Relaxed structures: Fddd RuGa2(001) on P-3m1 BaMg2Sb2(0001)

1 cell of RuGa2(001) on 1 of BaMg2Sb2(0001), with [1-10] along [11-20]; the film is strained by +1.4% and +1.3% in the plane and −0.7% along its normal. The learned potential PET-MAD placed the film on the substrate, for up to three pairs of terminations. DFT then relaxed up to 6 Å on each side of the interface, with the rest of the substrate held and the rest of the film rigid, and the same atoms of each slab alone.

The interface (3 Ba, 22 Ga, 6 Mg, 11 Ru and 6 Sb atoms), relaxed in r2SCAN+rVV10:
48
Lattice="4.7759 0 0 -2.3879 4.136 0 0 0 60.48" pbc="T T F"
Mg 2.384 1.381 7.396
Sb -0.002 2.758 7.929
Ba 0.001 0.003 10.234
Sb 2.388 1.379 12.416
Mg 0 2.757 13.294
Mg 2.388 1.379 15.312
Sb 0 2.757 16.189
Ba 0 0 18.377
Sb 2.388 1.379 20.565
Mg 0 2.757 21.443
Mg 2.388 1.379 23.461
Sb 0 2.757 24.339
Ba 2.392 4.101 26.496
Sb 2.404 1.294 28.747
Mg 0.071 2.637 29.252
Ga 3.908 0.623 31.374
Ru 1.54 2.086 31.496
Ga -0.882 3.465 31.603
Ga 0.355 1.326 33.612
Ga 2.675 2.714 33.695
Ru 0.388 4.133 33.653
Ga 2.784 1.325 35.823
Ga 0.343 2.736 35.79
Ru -2.016 4.123 35.8
Ru -0.826 2.049 37.95
Ga 1.542 0.682 37.95
Ga 1.586 3.412 37.95
Ga 3.929 0.682 40.103
Ru 1.563 2.048 40.102
Ga -0.803 3.412 40.103
Ga 0.392 1.344 42.255
Ga 2.736 2.75 42.255
Ru 0.368 4.117 42.255
Ga 2.778 1.344 44.407
Ga 0.347 2.751 44.408
Ru -2.019 4.116 44.407
Ga 1.542 0.682 46.56
Ru -0.826 2.049 46.559
Ga 1.586 3.412 46.56
Ga 3.932 0.689 48.71
Ru 1.564 2.049 48.677
Ga -0.804 3.404 48.71
Ru 0.37 4.114 50.799
Ga 0.398 1.363 50.877
Ga 2.729 2.731 50.878
Ru -2.014 4.115 52.912
Ga 2.767 1.315 53.121
Ga 0.377 2.782 53.122

The strained slab of Fddd RuGa2(001) alone (22 Ga and 11 Ru atoms), relaxed in r2SCAN+rVV10:
33
Lattice="4.7759 0 0 -2.3879 4.136 0 0 0 35.84" pbc="T T F"
Ga 3.937 0.62 7.084
Ga -0.831 3.426 7.084
Ru 1.552 2.024 7.252
Ga 0.362 1.31 9.311
Ga 2.741 2.739 9.311
Ru 0.358 4.093 9.331
Ga 2.77 1.32 11.466
Ga 0.334 2.729 11.466
Ru -2.03 4.093 11.477
Ga 1.53 0.659 13.617
Ru -0.837 2.025 13.616
Ga 1.575 3.389 13.617
Ga 3.918 0.659 15.77
Ru 1.552 2.025 15.769
Ga -0.815 3.389 15.769
Ga 0.381 1.321 17.921
Ga 2.724 2.727 17.921
Ru 0.357 4.093 17.921
Ga 2.767 1.321 20.074
Ga 0.336 2.727 20.074
Ru -2.03 4.093 20.073
Ga 1.53 0.659 22.226
Ru -0.837 2.025 22.226
Ga 1.575 3.389 22.226
Ru 1.553 2.026 24.344
Ga 3.921 0.665 24.377
Ga -0.815 3.381 24.377
Ga 0.387 1.34 26.544
Ga 2.718 2.708 26.544
Ru 0.359 4.091 26.466
Ru -2.025 4.091 28.578
Ga 2.756 1.291 28.787
Ga 0.366 2.759 28.789
